Relaxed surfaces of BaSAs4La4 (I4/mmm)

Miller indices refer to the conventional cell with roughly a = 4.4 Å, c = 31.3 Å. A slab's termination, or an adsorbate's site, needn't be the most stable one. Unless it was free, the lattice is the bulk crystal's, which may come from another functional.

A (001) slab with BaS beyond the crystal's formula (As4Ba2La4S2), relaxed in r2SCAN+rVV10:
12
Lattice="4.3883 0 0 0 4.3883 0 0 0 31.4028" pbc="T T F"
Ba 0 0 7.91
S 2.194 2.194 8.068
As 0 0 11.101
La 2.194 2.194 11.063
La 0 0 14.165
As 2.194 2.194 14.15
La 2.194 2.194 17.238
As 0 0 17.252
La 0 0 20.34
As 2.194 2.194 20.302
S 0 0 23.335
Ba 2.194 2.194 23.493

A (001) slab with As2Ba3La4S3 beyond the crystal's formula (As14Ba6La16S6, net moment 0.6 μB), relaxed in r2SCAN+rVV10:
42
Lattice="4.3883 0 0 0 8.7766 0 0 0 47.0056" pbc="T T F"
Ba 0 4.388 7.954
Ba 0 0 8.245
S 2.194 2.189 8.196
S 2.194 6.587 8.196
As 0 4.388 11.135
La 2.194 2.31 11.157
La 2.194 6.466 11.157
As 2.194 2.176 14.139
As 2.194 6.6 14.139
La 0 0 14.241
La 0 4.388 14.249
As 0 0 17.235
La 2.194 2.198 17.27
As 0 4.388 17.272
La 2.194 6.579 17.27
As 2.194 2.192 20.284
As 2.194 6.585 20.284
La 0 0 20.358
La 0 4.388 20.367
S 0 0 23.497
Ba 2.194 2.194 23.503
S 0 4.388 23.509
Ba 2.194 6.582 23.503
La 0 0 26.638
La 0 4.388 26.648
As 2.194 2.196 26.721
As 2.194 6.58 26.721
As 0 0 29.733
La 2.194 2.191 29.736
La 2.194 6.586 29.736
As 0 4.388 29.771
La 0 0 32.757
La 0 4.388 32.764
As 2.194 2.212 32.867
As 2.194 6.565 32.867
La 2.194 2.078 35.848
La 2.194 6.699 35.848
As 0 0 35.87
S 2.194 2.199 38.809
Ba 0 4.388 38.761
S 2.194 6.578 38.809
Ba 0 0 39.052
